Relaxed structures: R-3c InBO3(10-14) on P41212 TeO2(100)

1 cell of InBO3(10-14) on 1 of TeO2(100), with [1-210] along [010]; the film is strained by +0.0% and −1.3% in the plane and +0.7% along its normal. The learned potential PET-MAD placed the film on the substrate, for up to three pairs of terminations. DFT then relaxed up to 6 Å on each side of the interface, with the rest of the substrate held and the rest of the film rigid, and the same atoms of each slab alone.

The interface (14 B, 14 In, 74 O and 16 Te atoms), relaxed in r2SCAN+rVV10:
118
Lattice="4.7759 0 0 0 7.6001 0 0 0 53.76" pbc="T T F"
Te 4.676 7.51 7.297
O 3.181 6.397 7.472
O 4.06 1.507 8.034
O 1.652 4.142 8.268
O 0.884 6.99 8.856
Te 2.242 5.553 9.253
Te 2.477 2.028 9.506
O 3.623 3.411 10.09
O 3.119 0.584 10.595
O 0.723 5.252 10.688
O 1.242 2.409 11.151
Te 0.116 3.823 11.756
Te 4.643 0.014 11.917
O 3.517 6.19 12.466
O 1.731 4.289 13.016
O 4.119 1.411 13.094
O 1.155 7.111 13.592
Te 2.279 5.7 14.14
Te 2.497 1.9 14.358
O 3.62 3.311 14.906
O 0.656 5.211 15.404
O 3.044 0.489 15.482
O 1.233 2.389 15.98
Te 0.109 3.8 16.528
Te 4.667 0 16.746
O 3.543 6.189 17.294
O 1.731 4.289 17.792
O 4.119 1.411 17.869
O 1.155 7.111 18.368
Te 2.279 5.7 18.916
Te 2.497 1.9 19.134
O 3.62 3.311 19.681
O 0.656 5.211 20.18
O 3.044 0.489 20.257
O 1.211 2.345 20.784
Te 0.155 3.809 21.346
Te 4.67 7.584 21.486
O 3.686 6.128 22.119
O 1.824 4.325 22.467
O 3.973 1.321 22.675
O 1.373 7.298 23.014
Te 2.214 5.738 23.682
Te 2.816 1.638 24.229
O 0.436 5.36 24.536
O 4.382 2.713 24.742
O 3.078 0.189 25.281
Te 4.72 4.184 25.951
O 1.684 3.655 26.362
O 3.98 2.53 27.678
O 0.585 6.254 27.687
O 1.236 1.533 28.389
B 4.631 1.579 28.397
In 2.245 3.459 28.459
O 3.287 5.411 28.489
B 4.673 5.443 28.53
In 2.211 7.251 28.518
O 3.946 0.675 29.206
O 0.558 4.515 29.319
O 2.902 3.156 30.507
O 1.541 6.984 30.548
In 4.588 0.393 31.304
O 0.842 2.275 31.3
B 2.216 2.285 31.315
In 4.607 4.18 31.321
B 2.217 6.092 31.346
O 3.591 6.087 31.331
O 2.896 1.414 32.133
O 1.538 5.205 32.142
O 0.513 0.07 33.348
O 3.91 3.866 33.346
In 2.212 1.106 34.173
O 1.194 3.005 34.17
B 4.595 3.006 34.171
In 2.212 4.907 34.173
O 3.23 6.807 34.173
B 4.604 6.807 34.172
O 3.912 2.145 34.997
O 0.512 5.944 34.996
O 1.522 0.783 36.207
O 2.901 4.587 36.209
In 4.6 1.823 37.033
O 0.842 3.723 37.033
B 2.216 3.724 37.033
In 4.6 5.623 37.033
B 2.207 7.522 37.031
O 3.582 7.522 37.03
O 2.9 2.86 37.856
O 1.524 6.661 37.857
O 0.513 1.503 39.069
O 3.91 5.299 39.067
O 3.23 0.64 39.894
B 4.604 0.64 39.893
In 2.212 2.539 39.894
O 1.194 4.438 39.891
B 4.595 4.439 39.892
In 2.212 6.339 39.894
O 3.912 3.577 40.718
O 0.512 7.377 40.717
O 1.538 2.243 41.924
O 2.887 6.043 41.923
B 2.214 1.357 42.721
B 2.212 5.157 42.72
O 3.585 1.364 42.763
In 4.624 3.249 42.764
O 0.842 5.164 42.763
In 4.576 7.048 42.764
O 1.525 0.466 43.502
O 2.898 4.264 43.502
O 0.521 2.957 44.843
O 3.904 6.758 44.843
In 2.159 0.175 45.523
In 2.265 3.975 45.524
O 3.264 2.049 45.712
B 4.658 2.025 45.687
O 1.161 5.848 45.712
B 4.542 5.826 45.687
O 0.574 1.135 46.417
O 3.849 4.936 46.417

The strained slab of R-3c InBO3(10-14) alone (14 B, 14 In and 42 O atoms), relaxed in r2SCAN+rVV10:
70
Lattice="4.7759 0 0 0 7.6001 0 0 0 32" pbc="T T F"
O 3.868 2.472 6.624
O 0.577 6.273 6.623
O 1.176 1.548 7.329
O 3.27 5.348 7.329
B 4.667 5.376 7.35
B 4.555 1.575 7.351
In 2.274 3.417 7.513
In 2.172 7.216 7.513
O 3.91 0.648 8.196
O 0.535 4.448 8.196
O 2.907 3.147 9.534
O 1.538 6.947 9.534
In 4.587 0.363 10.267
O 0.85 2.248 10.277
B 2.222 2.254 10.317
In 4.635 4.163 10.267
O 3.596 6.048 10.279
B 2.224 6.054 10.318
O 2.898 1.365 11.113
O 1.547 5.167 11.114
O 0.523 0.033 12.316
O 3.921 3.829 12.314
In 2.223 1.069 13.141
O 1.204 2.968 13.138
B 4.606 2.969 13.139
In 2.223 4.869 13.141
O 3.24 6.77 13.141
B 4.615 6.77 13.141
O 3.922 2.107 13.965
O 0.522 5.907 13.964
O 1.533 0.745 15.175
O 2.911 4.549 15.177
In 4.611 1.786 16.001
O 0.853 3.686 16.002
B 2.227 3.686 16.001
In 4.611 5.585 16.001
B 2.218 7.485 15.999
O 3.592 7.484 15.998
O 2.91 2.823 16.824
O 1.534 6.623 16.826
O 0.523 1.465 18.037
O 3.921 5.261 18.035
O 3.24 0.602 18.862
B 4.615 0.603 18.861
In 2.223 2.502 18.861
O 1.204 4.4 18.859
B 4.606 4.401 18.86
In 2.223 6.302 18.862
O 3.922 3.54 19.686
O 0.522 7.339 19.685
O 1.548 2.205 20.892
O 2.898 6.006 20.892
B 2.224 1.319 21.689
O 3.595 1.326 21.731
In 4.634 3.212 21.732
O 0.852 5.126 21.731
B 2.222 5.119 21.688
In 4.586 7.011 21.732
O 1.535 0.429 22.471
O 2.909 4.227 22.47
O 0.532 2.92 23.811
O 3.914 6.72 23.811
In 2.17 0.138 24.492
In 2.275 3.937 24.492
O 3.274 2.011 24.68
B 4.668 1.988 24.655
O 1.171 5.811 24.68
B 4.553 5.788 24.655
O 0.585 1.098 25.385
O 3.86 4.899 25.385
